Relaxed structures: CaAg2S2

In CaAg2S2, one Ag atom in 18 was replaced by Zn or Hg. All runs used one cell of 45 atoms, in which the atoms and the lattice relaxed.

CaAg2S2 (P-3m1), relaxed in r2SCAN:
{"group": "P-3m1", "cell": {"a": 4.175, "c": 6.863}, "sites": [["Ag", "2d", "1/3", "2/3", 0.6192], ["Ca", "1a", 0, 0, 0], ["S", "2d", "1/3", "2/3", 0.2245]]}

CaAg2S2 (P-3m1), relaxed in r2SCAN+D3(BJ):
{"group": "P-3m1", "cell": {"a": 4.147, "c": 6.805}, "sites": [["Ag", "2d", "1/3", "2/3", 0.3798], ["Ca", "1a", 0, 0, 0], ["S", "2d", "1/3", "2/3", 0.7762]]}

CaAg2S2 (P-3m1), relaxed in PBEsol0:
{"group": "P-3m1", "cell": {"a": 4.14, "c": 6.742}, "sites": [["Ag", "2d", "1/3", "2/3", 0.3764], ["Ca", "1a", 0, 0, 0], ["S", "2d", "1/3", "2/3", 0.7733]]}

Zn substituting for Ag in CaAg2S2 (P-3m1), 1 in 18, relaxed in r2SCAN:
{"group": "R3m", "cell": {"a": 12.504, "c": 20.712}, "sites": [["Ag", "3a", 0, 0, 0.3483], ["Ag", "3a", 0, 0, 0.6827], ["Ag", "9b", 0.2142, 0.4284, 0.7641], ["Ag", "9b", 0.2183, 0.1091, 0.4279], ["Ag", "9b", 0.2213, 0.1107, 0.761], ["Ag", "18c", 0.0032, 0.336, 0.0157], ["Ca", "9b", 0.1097, 0.5549, 0.5542], ["Ca", "9b", 0.1106, 0.5553, 0.8868], ["Ca", "9b", 0.1109, 0.2218, 0.5569], ["S", "3a", 0, 0, 0.133], ["S", "3a", 0, 0, 0.4836], ["S", "3a", 0, 0, 0.8151], ["S", "9b", 0.2052, 0.1026, 0.9692], ["S", "9b", 0.2208, 0.1104, 0.2944], ["S", "9b", 0.2215, 0.443, 0.2969], ["S", "18c", 0.0016, 0.3316, 0.4822], ["Zn", "3a", 0, 0, 0.0153]]}

Zn substituting for Ag in CaAg2S2 (P-3m1), 1 in 18, relaxed in PBEsol:
{"group": "R3m", "cell": {"a": 12.372, "c": 20.243}, "sites": [["Ag", "3a", 0, 0, 0.3464], ["Ag", "3a", 0, 0, 0.6812], ["Ag", "9b", 0.2164, 0.4327, 0.7658], ["Ag", "9b", 0.2193, 0.1096, 0.4289], ["Ag", "9b", 0.2216, 0.1108, 0.7629], ["Ag", "18c", 0.001, 0.3336, 0.0141], ["Ca", "9b", 0.1092, 0.5546, 0.5537], ["Ca", "9b", 0.1103, 0.5551, 0.8878], ["Ca", "9b", 0.1108, 0.2215, 0.5565], ["S", "3a", 0, 0, 0.135], ["S", "3a", 0, 0, 0.4818], ["S", "3a", 0, 0, 0.814], ["S", "9b", 0.2066, 0.1033, 0.969], ["S", "9b", 0.2216, 0.4433, 0.2979], ["S", "9b", 0.2216, 0.1108, 0.2962], ["S", "18c", 0.001, 0.3314, 0.4809], ["Zn", "3a", 0, 0, 0.0152]]}

Zn substituting for Ag in CaAg2S2 (P-3m1), 1 in 18, relaxed in r2SCAN+D3(BJ):
{"group": "R3m", "cell": {"a": 12.417, "c": 20.545}, "sites": [["Ag", "3a", 0, 0, 0.3485], ["Ag", "3a", 0, 0, 0.6822], ["Ag", "9b", 0.2145, 0.4291, 0.7643], ["Ag", "9b", 0.2184, 0.1092, 0.4284], ["Ag", "9b", 0.2213, 0.1107, 0.7612], ["Ag", "18c", 0.0031, 0.3357, 0.0154], ["Ca", "9b", 0.1096, 0.5548, 0.554], ["Ca", "9b", 0.1109, 0.5555, 0.8868], ["Ca", "9b", 0.1111, 0.5555, 0.2239], ["S", "3a", 0, 0, 0.1335], ["S", "3a", 0, 0, 0.484], ["S", "3a", 0, 0, 0.8153], ["S", "9b", 0.2056, 0.1028, 0.9688], ["S", "9b", 0.2207, 0.1104, 0.2942], ["S", "9b", 0.2214, 0.4428, 0.2967], ["S", "18c", 0.0016, 0.3315, 0.4824], ["Zn", "3a", 0, 0, 0.0152]]}

Zn substituting for Ag in CaAg2S2 (P-3m1), 1 in 18, relaxed in HSE06:
{"group": "R3m", "cell": {"a": 12.581, "c": 20.65}, "sites": [["Ag", "3a", 0, 0, 0.3468], ["Ag", "3a", 0, 0, 0.6816], ["Ag", "9b", 0.2157, 0.4314, 0.7657], ["Ag", "9b", 0.22, 0.11, 0.4289], ["Ag", "9b", 0.221, 0.1105, 0.7627], ["Ag", "18c", 0.0001, 0.332, 0.3475], ["Ca", "9b", 0.1097, 0.5548, 0.5542], ["Ca", "9b", 0.11, 0.555, 0.8875], ["Ca", "9b", 0.1103, 0.2206, 0.5559], ["S", "3a", 0, 0, 0.1345], ["S", "3a", 0, 0, 0.4817], ["S", "3a", 0, 0, 0.8151], ["S", "9b", 0.205, 0.1025, 0.9694], ["S", "9b", 0.2213, 0.1107, 0.2953], ["S", "9b", 0.2218, 0.4436, 0.297], ["S", "18c", 0.0013, 0.3318, 0.4817], ["Zn", "3a", 0, 0, 0.0154]]}

Hg substituting for Ag in CaAg2S2 (P-3m1), 1 in 18, spin-polarized, relaxed in r2SCAN:
{"group": "R3m", "cell": {"a": 12.515, "c": 20.834}, "sites": [["Ag", "3a", 0, 0, 0.3469], ["Ag", "3a", 0, 0, 0.6837], ["Ag", "9b", 0.2135, 0.1068, 0.0997], ["Ag", "9b", 0.2215, 0.4431, 0.4281], ["Ag", "9b", 0.2216, 0.4432, 0.0924], ["Ag", "18c", 0.008, 0.3352, 0.6838], ["Ca", "9b", 0.1075, 0.5538, 0.8927], ["Ca", "9b", 0.109, 0.218, 0.5531], ["Ca", "9b", 0.1093, 0.5546, 0.5531], ["Hg", "3a", 0, 0, 0.0171], ["S", "3a", 0, 0, 0.161], ["S", "3a", 0, 0, 0.478], ["S", "3a", 0, 0, 0.8132], ["S", "9b", 0.2191, 0.4382, 0.6248], ["S", "9b", 0.2205, 0.441, 0.965], ["S", "9b", 0.2208, 0.1104, 0.6309], ["S", "18c", 0.0007, 0.3325, 0.1464]]}

Hg substituting for Ag in CaAg2S2 (P-3m1), 1 in 18, spin-polarized, relaxed in PBEsol:
{"group": "R3m", "cell": {"a": 12.391, "c": 20.319}, "sites": [["Ag", "3a", 0, 0, 0.3457], ["Ag", "3a", 0, 0, 0.6819], ["Ag", "9b", 0.2172, 0.1086, 0.0993], ["Ag", "9b", 0.2215, 0.4431, 0.095], ["Ag", "9b", 0.222, 0.4439, 0.4302], ["Ag", "18c", 0.0043, 0.334, 0.6818], ["Ca", "9b", 0.1079, 0.5539, 0.8918], ["Ca", "9b", 0.1089, 0.2178, 0.5533], ["Ca", "9b", 0.1094, 0.5547, 0.554], ["Hg", "3a", 0, 0, 0.0164], ["S", "3a", 0, 0, 0.1578], ["S", "3a", 0, 0, 0.477], ["S", "3a", 0, 0, 0.8131], ["S", "9b", 0.2184, 0.4368, 0.6268], ["S", "9b", 0.2209, 0.1105, 0.6317], ["S", "9b", 0.2211, 0.4422, 0.9654], ["S", "18c", 0.0003, 0.3327, 0.1458]]}

Hg substituting for Ag in CaAg2S2 (P-3m1), 1 in 18, spin-polarized, relaxed in r2SCAN+D3(BJ):
{"group": "R3m", "cell": {"a": 12.43, "c": 20.665}, "sites": [["Ag", "3a", 0, 0, 0.3463], ["Ag", "3a", 0, 0, 0.6836], ["Ag", "9b", 0.2139, 0.1069, 0.0995], ["Ag", "9b", 0.2215, 0.4429, 0.4285], ["Ag", "9b", 0.2218, 0.4436, 0.0929], ["Ag", "18c", 0.0074, 0.3352, 0.6835], ["Ca", "9b", 0.1074, 0.5537, 0.8925], ["Ca", "9b", 0.109, 0.2179, 0.5532], ["Ca", "9b", 0.1093, 0.5546, 0.5532], ["Hg", "3a", 0, 0, 0.0167], ["S", "3a", 0, 0, 0.1609], ["S", "3a", 0, 0, 0.4781], ["S", "3a", 0, 0, 0.8135], ["S", "9b", 0.2191, 0.4383, 0.6247], ["S", "9b", 0.2205, 0.441, 0.9647], ["S", "9b", 0.2207, 0.1104, 0.6307], ["S", "18c", 0.0008, 0.3325, 0.1467]]}

Hg substituting for Ag in CaAg2S2 (P-3m1), 1 in 18, spin-polarized, relaxed in PBEsol0:
{"group": "R3m", "cell": {"a": 12.424, "c": 20.426}, "sites": [["Ag", "3a", 0, 0, 0.3458], ["Ag", "3a", 0, 0, 0.6817], ["Ag", "9b", 0.2156, 0.1078, 0.0997], ["Ag", "9b", 0.2215, 0.443, 0.0949], ["Ag", "9b", 0.222, 0.4441, 0.4301], ["Ag", "18c", 0.0048, 0.334, 0.6819], ["Ca", "9b", 0.108, 0.554, 0.892], ["Ca", "9b", 0.1091, 0.2182, 0.5532], ["Ca", "9b", 0.1093, 0.5546, 0.5539], ["Hg", "3a", 0, 0, 0.0161], ["S", "3a", 0, 0, 0.1594], ["S", "3a", 0, 0, 0.4772], ["S", "3a", 0, 0, 0.8129], ["S", "9b", 0.2185, 0.4369, 0.6262], ["S", "9b", 0.2209, 0.4418, 0.9656], ["S", "9b", 0.221, 0.1105, 0.6316], ["S", "18c", 0.0002, 0.3323, 0.1456]]}

Hg substituting for Ag in CaAg2S2 (P-3m1), 1 in 18, spin-polarized, relaxed in HSE06:
{"group": "R3m", "cell": {"a": 12.589, "c": 20.765}, "sites": [["Ag", "3a", 0, 0, 0.3454], ["Ag", "3a", 0, 0, 0.6818], ["Ag", "9b", 0.2147, 0.1073, 0.1009], ["Ag", "9b", 0.2217, 0.4433, 0.0945], ["Ag", "9b", 0.2217, 0.4435, 0.4299], ["Ag", "18c", 0.0063, 0.3348, 0.6819], ["Ca", "9b", 0.1078, 0.5539, 0.8924], ["Ca", "9b", 0.1092, 0.2184, 0.5533], ["Ca", "9b", 0.1093, 0.5547, 0.5534], ["Hg", "3a", 0, 0, 0.0162], ["S", "3a", 0, 0, 0.1604], ["S", "3a", 0, 0, 0.4779], ["S", "3a", 0, 0, 0.8128], ["S", "9b", 0.219, 0.4379, 0.6253], ["S", "9b", 0.2207, 0.4414, 0.9654], ["S", "9b", 0.221, 0.1105, 0.6311], ["S", "18c", 0.0004, 0.3323, 0.1459]]}
